Relaxed surfaces of IrSi64 (R-3m)

Miller indices refer to the conventional cell with roughly a = 15.5 Å, c = 19.0 Å. A slab's termination, or an adsorbate's site, needn't be the most stable one. Unless it was free, the lattice is the bulk crystal's, which may come from another functional.

A (12-32) slab (3 Ir and 192 Si atoms), relaxed in r2SCAN with the first 65 atoms held:
195
Lattice="15.464 0 0 0.0367 18.9019 0 0 0 26.7743" pbc="T T F"
Si 1.047 11.368 11.617
Si 1.001 1.986 11.714
Si 4.822 1.977 11.702
Si 12.582 1.974 11.698
Si 4.873 4.343 11.708
Si 12.614 4.338 11.714
Si 1.028 4.351 11.727
Si 8.768 4.365 11.739
Si 8.777 11.436 11.713
Si 4.932 11.455 11.741
Si 12.669 11.453 11.738
Si 4.931 13.818 11.719
Si 8.757 13.797 11.707
Si 12.602 13.822 11.696
Si 1.116 13.87 11.654
Si 8.752 2.013 11.752
Si 2.96 5.136 12.842
Si 6.806 5.122 12.808
Si 10.701 5.144 12.839
Si 14.546 5.128 12.825
Si 2.947 7.498 12.823
Si 6.79 7.484 12.814
Si 10.679 7.496 12.825
Si 14.522 7.492 12.808
Si 3.009 14.615 12.816
Si 6.854 14.597 12.836
Si 10.68 14.592 12.813
Si 14.495 14.671 12.785
Si 3.008 16.967 12.833
Si 10.74 16.95 12.845
Si 6.887 16.962 12.874
Si 14.619 16.99 12.854
Ir 0.073 12.621 13.387
Si 1.028 1.212 13.949
Si 4.873 1.197 13.935
Si 12.614 1.204 13.932
Si 0.991 8.252 13.92
Si 4.87 8.292 13.929
Si 8.723 8.28 13.9
Si 12.602 8.275 13.941
Si 8.757 10.646 13.938
Si 4.931 17.746 13.95
Si 8.768 1.219 13.966
Si 1.116 10.571 13.989
Si 12.602 10.627 13.958
Si 4.931 10.651 13.961
Si 12.663 17.745 13.951
Si 1.089 17.75 13.966
Si 8.821 17.759 13.96
Si 6.806 1.976 15.035
Si 14.546 1.989 15.047
Si 6.822 4.328 15.022
Si 2.942 13.789 15.037
Si 10.679 13.787 15.034
Si 2.96 2.003 15.06
Si 10.701 1.998 15.067
Si 2.992 4.366 15.076
Si 10.752 4.363 15.072
Si 14.574 4.355 15.06
Si 3.009 11.42 15.078
Si 6.854 11.445 15.067
Si 10.68 11.425 15.055
Si 14.495 11.372 15.121
Si 6.834 13.807 15.062
Si 14.563 13.874 15.157
Si 12.633 1.262 7.013
Si 8.097 17.448 7
Si 5.545 17.465 7.015
Si 12.588 10.767 7.085
Si 4.883 10.71 7.161
Si 6.79 2.104 7.338
Si 9.417 8.344 7.337
Si 0.357 17.727 7.309
Si 1.737 8.325 7.361
Si 4.902 0.788 7.5
Si 8.666 0.779 7.462
Si 0.959 0.951 7.79
Si 11.69 8.799 7.797
Si 1.096 10.452 7.84
Si 13.56 18.221 7.81
Si 4.015 8.724 7.854
Si 8.805 10.473 7.852
Si 2.958 4.346 8.026
Si 6.825 13.841 8.077
Si 14.574 13.808 8.057
Si 10.69 1.775 8.305
Si 14.457 2.051 8.308
Si 14.497 11.439 8.343
Si 2.994 1.981 8.358
Si 6.763 11.471 8.397
Si 3.053 11.556 8.382
Si 10.772 11.557 8.386
Si 10.614 4.082 8.63
Si 14.587 4.299 8.795
Ir 6.839 18.806 8.819
Si 2.955 13.812 8.895
Si 10.689 13.825 8.894
Si 6.767 3.742 9.021
Si 8.74 17.03 9.344
Si 4.766 4.947 9.438
Si 12.533 5.132 9.438
Si 8.77 7.439 9.443
Si 0.849 14.617 9.432
Si 12.798 14.6 9.405
Si 4.928 17.033 9.357
Si 8.693 5.042 9.488
Si 1.197 5.088 9.459
Si 4.921 7.324 9.47
Si 1.087 7.455 9.472
Si 12.588 7.48 9.482
Si 5.064 14.629 9.46
Si 8.58 14.63 9.454
Si 12.661 16.947 9.534
Si 0.994 16.968 9.476
Si 6.802 1.721 10.414
Si 6.825 8.247 10.548
Si 14.57 8.24 10.538
Si 2.912 1.173 10.586
Si 10.65 1.181 10.609
Si 14.533 1.243 10.596
Si 3 8.245 10.608
Si 10.652 8.273 10.625
Si 3.02 10.639 10.614
Si 6.84 10.624 10.605
Si 14.557 10.602 10.553
Si 10.708 10.66 10.625
Si 2.98 17.72 10.551
Si 10.67 17.719 10.571
Si 6.84 17.493 10.686
Si 14.596 17.778 10.656
Si 1.015 7.465 16.119
Si 8.771 7.75 16.088
Si 4.902 14.582 16.149
Si 4.959 16.97 16.149
Si 1.041 5.097 16.178
Si 4.925 5.16 16.165
Si 12.662 5.167 16.188
Si 4.94 7.524 16.203
Si 12.631 7.522 16.224
Si 1.054 14.64 16.221
Si 8.771 14.618 16.17
Si 12.591 14.604 16.16
Si 1.041 17.002 16.236
Si 8.786 16.995 16.226
Si 12.611 16.997 16.166
Si 8.772 4.62 16.36
Si 2.95 8.296 17.24
Si 3.041 1.208 17.337
Si 6.881 1.298 17.287
Si 14.377 1.253 17.315
Si 10.808 1.393 17.336
Si 14.616 8.275 17.298
Si 7.03 10.612 17.32
Si 10.547 10.614 17.314
Si 14.761 10.626 17.342
Si 3.023 17.762 17.292
Si 6.841 17.804 17.331
Si 14.523 17.787 17.302
Si 10.689 17.918 17.304
Si 6.87 8.213 17.43
Si 10.683 8.21 17.418
Si 2.813 10.643 17.369
Si 8.807 2.598 17.753
Si 4.922 11.417 17.88
Si 12.656 11.43 17.879
Si 0.987 2.041 17.979
Ir 8.772 6.437 17.955
Si 4.961 2.259 18.145
Si 12.58 4.36 18.416
Si 4.839 13.686 18.388
Si 12.557 13.687 18.393
Si 1.113 13.803 18.431
Si 8.848 13.771 18.377
Si 1.118 4.29 18.467
Si 4.884 4.566 18.469
Si 12.616 1.995 18.748
Si 1.037 11.435 18.717
Si 8.786 11.402 18.698
Si 6.806 14.77 18.922
Si 14.514 14.79 18.935
Si 11.596 16.518 18.92
Si 14.615 5.389 18.984
Si 2.051 7.021 18.964
Si 3.921 16.443 18.978
Si 6.908 5.561 19.312
Si 10.673 5.553 19.275
Si 8.784 4.236 19.437
Si 6.194 16.899 19.437
Si 13.873 16.917 19.414
Si 15.254 7.515 19.466
Si 10.727 14.533 19.613
Si 3.023 14.475 19.689
Si 2.942 5.079 19.761
Si 7.514 7.795 19.775
Si 10.066 7.778 19.76

A (12-32) slab (5 Ir and 320 Si atoms), relaxed in r2SCAN with the first 65 atoms held:
325
Lattice="15.464 0 0 0.0367 18.9019 0 0 0 35.6882" pbc="T T F"
Si 8.779 5.072 16.074
Si 8.848 7.575 16.111
Si 1.045 5.14 16.17
Si 4.937 5.158 16.195
Si 12.664 5.16 16.198
Si 1.025 7.502 16.164
Si 4.87 7.526 16.153
Si 12.663 7.522 16.176
Si 1.056 14.619 16.209
Si 4.886 14.581 16.155
Si 8.769 14.592 16.171
Si 12.59 14.583 16.159
Si 4.919 16.944 16.171
Si 12.642 16.949 16.165
Si 1.073 16.971 16.196
Si 8.797 16.957 16.184
Si 6.763 8.376 17.242
Si 2.947 1.2 17.281
Si 6.79 1.197 17.265
Si 10.679 1.202 17.28
Si 14.522 1.188 17.271
Si 2.948 8.296 17.27
Si 10.741 8.319 17.273
Si 14.586 8.301 17.293
Si 3.008 10.654 17.302
Si 6.887 10.695 17.311
Si 10.74 10.671 17.29
Si 14.619 10.666 17.331
Si 6.851 17.735 17.282
Si 10.729 17.743 17.299
Si 14.575 17.728 17.265
Si 3.005 17.75 17.296
Ir 7.805 6.326 17.844
Si 0.991 1.985 18.357
Si 4.87 1.98 18.398
Si 8.723 1.956 18.377
Si 12.602 1.997 18.386
Si 4.87 4.332 18.415
Si 8.848 4.275 18.446
Si 1.025 4.35 18.395
Si 12.663 4.355 18.418
Si 4.931 11.449 18.408
Si 1.089 11.463 18.417
Si 8.821 11.455 18.423
Si 12.663 11.451 18.407
Si 1.073 13.825 18.423
Si 4.919 13.81 18.389
Si 8.797 13.818 18.406
Si 12.642 13.803 18.392
Si 2.948 5.129 19.512
Si 10.741 5.125 19.535
Si 14.586 5.149 19.524
Si 2.947 7.491 19.491
Si 10.674 7.493 19.494
Si 14.566 7.511 19.519
Si 3.005 14.604 19.524
Si 6.851 14.596 19.504
Si 10.729 14.609 19.517
Si 14.575 14.582 19.492
Si 14.591 16.934 19.479
Si 3.057 16.97 19.529
Si 6.878 16.961 19.517
Si 10.761 16.972 19.533
Si 6.763 5.076 19.578
Si 6.831 7.579 19.614
Si 12.652 1.31 6.97
Si 8.098 17.452 7.035
Si 12.595 10.776 7.082
Si 5.568 17.475 7.052
Si 4.911 10.706 7.2
Si 0.371 17.742 7.31
Si 6.803 2.117 7.386
Si 1.754 8.341 7.363
Si 9.427 8.351 7.355
Si 4.923 0.792 7.54
Si 8.667 0.781 7.5
Si 0.976 0.961 7.802
Si 11.698 8.806 7.801
Si 1.126 10.472 7.824
Si 13.586 18.283 7.79
Si 4.026 8.728 7.869
Si 8.836 10.484 7.883
Si 2.973 4.347 8.031
Si 14.67 13.81 7.992
Si 6.879 13.857 8.078
Si 10.712 1.778 8.294
Si 14.469 2.058 8.316
Si 14.519 11.447 8.316
Si 3.011 1.984 8.382
Si 6.794 11.491 8.412
Si 3.069 11.607 8.356
Si 10.804 11.557 8.424
Si 10.617 4.069 8.693
Si 3.002 13.887 8.744
Si 14.593 4.308 8.794
Si 10.744 13.845 8.887
Ir 6.85 18.802 8.881
Si 6.771 3.773 9.051
Si 12.846 14.667 9.195
Si 0.911 14.621 9.407
Si 5.102 14.64 9.449
Si 4.967 17.04 9.389
Si 8.731 17.035 9.38
Si 4.757 4.952 9.469
Si 8.704 5.046 9.548
Si 1.205 5.088 9.455
Si 12.545 5.139 9.455
Si 4.915 7.325 9.488
Si 8.791 7.439 9.461
Si 1.102 7.453 9.461
Si 12.581 7.488 9.497
Si 8.624 14.638 9.485
Si 1 16.974 9.48
Si 12.697 16.994 9.509
Si 6.806 1.754 10.419
Si 6.829 8.249 10.535
Si 14.583 8.237 10.511
Si 14.549 10.596 10.515
Si 2.996 17.739 10.523
Si 10.687 17.742 10.529
Si 2.964 1.193 10.616
Si 10.677 1.205 10.604
Si 14.572 1.251 10.608
Si 2.993 8.235 10.638
Si 3.001 10.622 10.587
Si 6.822 10.624 10.609
Si 10.669 10.632 10.645
Si 10.657 8.254 10.676
Si 14.612 17.786 10.689
Si 6.855 17.498 10.779
Si 12.5 13.801 11.483
Si 1.029 11.352 11.607
Si 1.134 13.768 11.63
Si 1.04 2.002 11.726
Si 4.87 2.035 11.741
Si 8.756 2.032 11.722
Si 12.615 1.988 11.702
Si 12.62 4.346 11.734
Si 1.044 4.359 11.728
Si 4.906 11.45 11.726
Si 8.74 11.446 11.729
Si 12.668 11.437 11.701
Si 4.927 13.821 11.689
Si 8.734 13.815 11.714
Si 4.804 4.381 11.752
Si 8.805 4.373 11.816
Si 14.478 14.689 12.453
Si 6.788 5.124 12.809
Si 14.568 5.145 12.816
Si 6.805 7.482 12.788
Si 14.556 7.508 12.778
Si 3.002 14.585 12.801
Si 10.68 14.587 12.782
Si 2.988 16.935 12.766
Si 10.701 16.946 12.773
Si 2.933 5.178 12.894
Si 10.723 5.171 12.883
Si 2.95 7.532 12.881
Si 10.704 7.514 12.9
Si 6.831 14.557 12.862
Si 14.573 16.98 12.894
Si 6.845 16.92 12.996
Ir 15.146 12.633 13.24
Si 1.026 1.191 13.947
Si 4.879 1.192 13.937
Si 8.75 1.206 13.933
Si 12.614 1.196 13.936
Si 0.993 8.319 13.93
Si 4.896 8.306 13.932
Si 8.717 8.296 13.907
Si 12.647 8.297 13.944
Si 12.609 17.734 13.942
Si 1.052 10.678 13.964
Si 4.907 10.664 13.958
Si 8.744 10.66 13.951
Si 12.594 10.65 13.953
Si 1.087 17.722 13.952
Si 4.868 17.744 13.955
Si 8.823 17.749 13.963
Si 6.808 1.97 15.037
Si 14.551 1.986 15.045
Si 6.821 4.325 15.021
Si 2.951 13.805 15.04
Si 10.686 13.8 15.022
Si 2.958 1.991 15.058
Si 10.688 1.985 15.053
Si 10.758 4.347 15.092
Si 2.983 4.356 15.096
Si 14.573 4.356 15.054
Si 2.981 11.442 15.071
Si 6.834 11.443 15.072
Si 10.673 11.438 15.056
Si 6.83 13.796 15.086
Si 14.473 11.383 15.151
Si 14.57 13.791 15.194
Si 1.138 1.268 20.537
Si 1.077 17.762 20.494
Si 4.938 1.213 20.632
Si 8.776 1.208 20.616
Si 12.63 1.209 20.617
Si 1.038 8.295 20.635
Si 4.853 8.304 20.596
Si 12.628 8.295 20.592
Si 1.06 10.665 20.643
Si 4.923 10.666 20.635
Si 12.653 10.66 20.63
Si 12.697 17.748 20.648
Si 8.817 17.757 20.602
Si 8.789 8.326 20.667
Si 8.803 10.681 20.651
Si 4.961 17.753 20.667
Si 3.016 2.001 21.735
Si 6.866 1.991 21.737
Si 10.704 1.987 21.73
Si 14.559 1.973 21.724
Si 2.964 4.354 21.744
Si 14.585 11.46 21.742
Si 3.039 13.819 21.746
Si 6.825 13.804 21.725
Si 10.78 13.809 21.733
Si 14.56 13.831 21.736
Si 10.715 4.345 21.756
Si 14.618 4.332 21.758
Si 6.894 4.355 21.781
Si 6.861 11.445 21.755
Si 2.997 11.455 21.753
Si 10.732 11.459 21.751
Ir 0.465 0.018 22.449
Si 8.803 14.633 22.692
Si 4.907 5.137 22.788
Si 12.661 5.119 22.807
Si 4.888 7.48 22.805
Si 12.678 7.473 22.794
Si 1.074 14.573 22.794
Si 8.817 16.996 22.826
Si 1.055 5.143 22.91
Si 8.806 5.169 22.9
Si 1.042 7.506 22.872
Si 8.823 7.527 22.879
Si 4.946 14.607 22.916
Si 12.66 14.617 22.922
Si 4.968 16.966 22.906
Si 12.646 16.968 22.888
Si 1.17 16.864 23.235
Si 6.806 8.278 23.872
Si 10.807 8.27 23.937
Si 10.741 10.616 23.947
Si 2.943 1.214 23.987
Si 6.871 1.205 23.959
Si 10.705 1.201 23.963
Si 2.99 8.305 23.954
Si 14.567 8.292 23.96
Si 6.855 10.619 23.966
Si 14.57 10.649 23.962
Si 2.996 10.664 23.987
Si 6.914 17.738 23.974
Si 10.72 17.732 23.999
Si 14.582 1.299 24.081
Si 14.514 17.785 24.058
Si 3.147 17.752 24.205
Si 8.792 14.055 24.909
Si 4.941 2.019 25.043
Si 4.954 4.397 25.012
Si 1.036 13.767 24.999
Si 8.788 2.027 25.079
Si 12.61 2.029 25.101
Si 12.618 4.416 25.05
Si 1.039 11.4 25.08
Si 4.934 11.446 25.084
Si 12.647 11.458 25.072
Si 1.062 2.055 25.173
Si 1.028 4.414 25.177
Si 8.782 4.402 25.153
Si 4.96 13.811 25.16
Si 12.651 13.814 25.165
Si 8.805 10.897 25.269
Si 6.907 7.605 26.14
Si 3.03 5.163 26.191
Si 6.82 5.212 26.227
Si 14.508 5.198 26.228
Si 10.695 5.326 26.201
Si 3.066 7.512 26.233
Si 14.406 7.563 26.234
Si 10.853 7.699 26.219
Si 2.951 14.559 26.18
Si 14.648 14.579 26.209
Si 7.024 16.915 26.204
Si 10.546 16.912 26.239
Si 6.917 14.518 26.308
Si 10.68 14.513 26.299
Si 14.736 16.932 26.281
Si 2.801 16.886 26.493
Si 8.84 8.878 26.638
Ir 8.797 12.751 26.807
Si 4.904 17.708 26.801
Si 1.018 8.343 26.894
Si 12.645 17.666 26.944
Si 4.993 8.582 26.995
Si 12.541 1.044 27.333
Si 4.807 1.094 27.265
Si 8.817 1.16 27.276
Si 12.599 10.667 27.306
Si 1.091 1.204 27.372
Si 1.142 10.593 27.372
Si 4.899 10.873 27.394
Si 8.768 17.696 27.61
Si 12.638 8.304 27.657
Si 0.978 17.743 27.697
Si 6.775 2.167 27.805
Si 11.584 3.923 27.819
Si 14.485 2.179 27.864
Si 3.913 3.845 27.887
Si 14.635 11.69 27.886
Si 2.062 13.27 27.898
Si 10.688 11.859 28.149
Si 6.944 11.87 28.189
Si 6.184 4.3 28.334
Si 13.857 4.31 28.326
Si 8.807 10.534 28.302
Si 15.276 13.811 28.378
Si 10.7 1.945 28.488
Si 3.016 1.875 28.606
Si 10.08 14.078 28.636
Si 2.959 11.341 28.718
Si 7.549 14.101 28.653

A (22-43) slab (4 Ir and 256 Si atoms), relaxed in r2SCAN with the first 98 atoms held:
260
Lattice="15.464 0 0 -7.6953 25.5887 0 0 0 26.4091" pbc="T T F"
Ir 7.769 11.637 10.703
Si -0.946 3.186 10.869
Si 2.984 3.212 10.924
Si 6.805 3.206 10.911
Si 10.688 3.214 10.929
Si 8.811 9.514 10.939
Si -2.838 9.597 10.925
Si 0.988 9.596 10.902
Si 4.833 9.575 10.918
Si -4.76 16.013 10.914
Si 2.972 15.994 10.923
Si 6.851 16.033 10.939
Si -6.704 22.396 10.92
Si -2.859 22.391 10.9
Si 1.036 22.407 10.934
Si 4.882 22.385 10.905
Si -0.881 16.001 10.954
Si 1.011 3.736 12.034
Si 8.74 3.786 12.14
Si 2.911 10.169 12.137
Si -2.837 16.586 12.15
Si -0.926 22.966 12.119
Si 6.814 22.97 12.137
Si 4.895 3.8 12.171
Si 12.632 3.799 12.168
Si 6.726 10.105 12.193
Si -0.915 10.187 12.153
Si 10.704 10.16 12.159
Si 1.053 16.596 12.162
Si 4.895 16.584 12.151
Si 8.785 16.587 12.167
Si -4.772 22.975 12.155
Si 2.969 22.982 12.154
Si 8.72 6.112 12.546
Si 12.565 6.139 12.54
Si 1.079 6.194 12.506
Si 2.91 12.498 12.528
Si 10.637 12.5 12.531
Si -2.859 18.905 12.545
Si 4.882 18.913 12.544
Si -4.785 25.303 12.548
Si -0.942 25.291 12.536
Si 2.947 25.301 12.549
Si 6.79 25.3 12.532
Si 4.894 6.13 12.562
Si -0.935 12.513 12.559
Si 1.036 18.921 12.579
Si 8.76 18.918 12.562
Si 6.795 12.563 12.664
Si 8.687 0.298 13.745
Si 0.955 0.266 13.759
Si 4.834 0.304 13.775
Si 12.566 0.286 13.784
Si 2.972 6.724 13.781
Si 6.817 6.703 13.797
Si 10.643 6.702 13.773
Si -1.006 6.785 13.759
Si -2.882 13.085 13.77
Si 1.001 13.093 13.787
Si 4.822 13.087 13.774
Si 8.752 13.113 13.83
Si -4.772 19.503 13.793
Si -0.926 19.481 13.764
Si 2.969 19.497 13.799
Si 6.814 19.492 13.778
Ir 0.037 4.662 13.995
Si 1.079 2.538 14.231
Si 4.894 2.621 14.218
Si 8.72 2.62 14.194
Si 12.565 2.599 14.21
Si 2.972 9.038 14.207
Si 6.851 9.025 14.246
Si 10.704 9.019 14.216
Si -0.881 9.057 14.231
Si -2.85 15.409 14.197
Si 1.028 15.42 14.212
Si 4.873 15.415 14.192
Si 8.768 15.431 14.227
Si -4.74 21.827 14.221
Si -0.91 21.799 14.161
Si 3.02 21.825 14.217
Si 6.842 21.819 14.203
Si 1.047 22.349 15.326
Si 6.817 3.211 15.445
Si 10.643 3.193 15.429
Si -2.837 9.608 15.443
Si 4.895 9.61 15.442
Si -4.763 16.007 15.446
Si -0.918 15.994 15.429
Si 2.96 15.999 15.447
Si 6.806 15.99 15.411
Si -6.687 22.399 15.432
Si 14.458 3.129 15.485
Si 2.972 3.184 15.451
Si 1.053 9.611 15.459
Si 8.785 9.621 15.454
Si -2.795 22.412 15.46
Si 4.932 22.413 15.463
Si -0.927 20.684 6.541
Si 9.98 7.839 7.131
Si -2.159 14.124 7.089
Si 7.489 20.636 7.229
Si 4.127 1.41 7.272
Si 9.406 1.392 7.25
Si 2.151 7.86 7.258
Si 6.681 10.228 7.27
Si 8.015 14.141 7.298
Si 1.209 16.772 7.318
Si 1.014 3.944 7.401
Si 2.69 22.644 7.432
Si -4.844 23.08 7.446
Si 12.54 3.849 7.478
Si -0.979 10.276 7.452
Si 4.995 16.612 7.548
Ir 0.09 18.892 7.46
Si 1.88 20.411 7.605
Si 7.68 8.23 7.736
Si 0.09 14.809 7.717
Si 11.677 1.772 7.814
Si 1.863 1.876 7.816
Si -0.124 8.198 7.831
Si -5.692 21.007 7.784
Si 5.734 14.496 7.859
Si -2.741 16.111 8.029
Si 4.744 3.439 8.05
Si 8.846 3.418 8.076
Si 2.739 9.877 8.107
Si 10.531 9.853 8.117
Si 8.682 16.163 8.13
Si 6.837 22.638 8.1
Si -0.972 22.409 8.162
Si -0.94 4.211 8.748
Si 8.495 10.669 8.695
Si 4.674 23.326 8.731
Si 6.799 4.3 8.796
Si 2.829 4.444 8.841
Si 4.871 10.613 8.802
Si 0.821 10.929 8.832
Si 3.043 17.005 8.824
Si -4.748 17.079 8.789
Si -0.766 17.051 8.768
Si -2.95 23.468 8.819
Si 1.019 23.469 8.838
Si -6.665 23.628 8.842
Si 10.736 4.467 8.864
Si -2.855 10.709 8.851
Si 6.799 17.256 8.874
Si 12.526 0.106 9.196
Si 4.816 0.222 9.218
Si 8.724 0.237 9.22
Si -1.01 6.552 9.215
Si 2.848 6.747 9.237
Si 6.761 6.653 9.223
Si 10.571 6.791 9.201
Si 4.73 12.946 9.232
Si -2.806 13.093 9.179
Si -4.762 19.427 9.223
Si -0.841 20.165 9.19
Si 0.98 0.328 9.309
Si 0.921 13.238 9.274
Si 8.741 13.281 9.312
Si 3.019 19.331 9.3
Si 6.902 19.561 9.261
Si 6.771 0.866 10.425
Si 14.443 0.853 10.441
Si 12.545 7.289 10.435
Si 10.632 0.849 10.495
Si 2.956 0.872 10.529
Si 8.667 7.223 10.517
Si 0.917 7.268 10.464
Si 4.813 7.264 10.456
Si 2.876 13.693 10.484
Si 10.748 13.705 10.455
Si -2.834 20.066 10.455
Si 4.931 20.071 10.468
Si 8.794 20.059 10.53
Si -0.974 13.679 10.559
Si 6.553 13.73 10.574
Si 1.097 20.108 10.557
Si 2.89 5.523 15.841
Si 6.833 5.55 15.832
Si -2.857 11.95 15.805
Si 4.898 11.943 15.813
Si -4.72 18.344 15.816
Si 6.8 18.314 15.848
Si 2.978 18.352 15.834
Si -6.693 24.732 15.815
Si 1.073 24.911 15.756
Si 10.649 5.522 15.881
Si -0.884 5.659 15.942
Si 1.026 11.931 15.884
Si 8.753 11.93 15.907
Si -0.934 18.336 15.897
Si -2.817 24.725 15.884
Si 4.867 24.724 15.916
Si 4.86 6.082 17.045
Si 8.769 18.864 17.03
Si 12.613 6.005 17.122
Si 8.719 6.178 17.129
Si 3 12.43 17.097
Si 10.722 12.446 17.106
Si -0.929 12.564 17.098
Si 6.813 12.641 17.085
Si 1.057 18.838 17.113
Si -2.859 19.001 17.142
Si 4.896 18.989 17.125
Si 6.861 25.219 17.089
Si -4.764 25.42 17.083
Si 1.057 6.283 17.177
Si -0.855 25.132 17.17
Si 2.922 25.248 17.223
Ir 1.023 23.332 17.45
Si 6.777 1.901 17.51
Si 14.65 1.926 17.52
Si 10.695 2.076 17.534
Si 12.705 8.337 17.487
Si 4.998 8.37 17.52
Si 8.703 8.537 17.549
Si 3.045 14.734 17.488
Si 10.586 14.753 17.505
Si -0.931 14.906 17.54
Si 6.826 14.979 17.547
Si 8.877 21.151 17.505
Si 2.969 2.167 17.576
Si 0.979 8.61 17.601
Si 4.854 21.333 17.565
Si -2.844 21.353 17.552
Si 1.034 20.94 18.173
Si 8.665 2.977 18.266
Si 12.737 3.001 18.265
Si 3.08 9.41 18.287
Si 10.786 9.367 18.261
Si 1.134 15.75 18.273
Si -2.974 15.774 18.302
Si 6.943 22.142 18.279
Si 5.755 4.525 18.523
Si 0.065 4.669 18.511
Si 5.949 11.024 18.522
Si 9.62 17.301 18.523
Si 3.999 17.374 18.549
Si -5.638 23.8 18.511
Si -1.849 10.986 18.551
Si -0.859 22.165 18.599
Si 2.896 22.194 18.629
Si 0.992 2.61 18.831
Si 4.935 2.439 18.909
Si -0.971 8.925 18.934
Si 6.806 8.953 18.931
Si 8.76 15.23 18.945
Si 4.87 15.309 18.862
Si -4.772 21.733 18.895
Si 8.014 4.989 19.065
Si 3.689 11.422 19.148
Si 11.348 11.388 19.144
Si -3.588 17.8 19.07
Si 7.551 24.164 19.112
Si 13.254 5.023 19.207
Si 1.715 17.753 19.157
Si -0.272 24.296 19.425
Si 2.307 24.328 19.446

A (10-11) slab (1 Ir and 64 Si atoms), relaxed in r2SCAN:
65
Lattice="10.9217 0 0 -0.026 10.9217 0 0 0 23.9316" pbc="T T F"
Si 7.973 0.299 7.048
Si 10.616 2.948 7.048
Si 4.361 3.86 7.191
Si 7.046 6.552 7.191
Si 2.724 5.391 7.732
Si 5.511 8.185 7.732
Si 1.295 1.434 7.809
Si 9.465 9.623 7.809
Si 8.894 2.023 8.422
Si 0.63 4.639 8.409
Si 0.674 10.223 8.422
Si 6.258 10.28 8.409
Si 3.448 7.456 8.524
Si 3.365 2.214 8.585
Si 6.001 4.909 8.582
Si 8.69 7.552 8.585
Si 4.803 0.678 9.726
Si 7.487 3.427 9.747
Si 10.229 6.117 9.726
Si 10.207 0.713 9.826
Si 2.043 8.858 9.818
Si 1.989 3.506 10.02
Si 7.394 8.924 10.02
Si 4.719 6.188 10.096
Si 0.671 7.437 11.148
Si 3.461 10.233 11.148
Si 6.117 2.067 11.152
Si 8.844 4.8 11.152
Si 3.305 4.866 11.416
Si 6.038 7.605 11.416
Si 0.652 2.29 11.479
Si 8.607 10.264 11.479
Ir 10.87 0.052 11.966
Si 2.184 0.762 12.453
Si 4.754 3.421 12.515
Si 7.486 6.16 12.515
Si 10.139 8.736 12.453
Si 7.331 0.792 12.784
Si 10.121 3.589 12.784
Si 1.948 6.226 12.78
Si 4.675 8.959 12.78
Si 6.073 4.837 13.835
Si 3.398 2.101 13.912
Si 8.803 7.519 13.912
Si 8.749 2.168 14.114
Si 0.585 10.312 14.106
Si 0.563 4.909 14.205
Si 3.305 7.599 14.185
Si 5.989 10.347 14.205
Si 2.102 3.474 15.346
Si 4.791 6.116 15.349
Si 7.427 8.812 15.346
Si 7.344 3.569 15.408
Si 4.534 0.745 15.522
Si 10.118 0.802 15.509
Si 10.162 6.386 15.522
Si 1.898 9.002 15.51
Si 1.327 1.402 16.122
Si 9.496 9.591 16.122
Si 5.281 2.84 16.2
Si 8.068 5.634 16.2
Si 3.745 4.474 16.741
Si 6.431 7.166 16.741
Si 0.176 8.077 16.884
Si 2.819 10.727 16.884
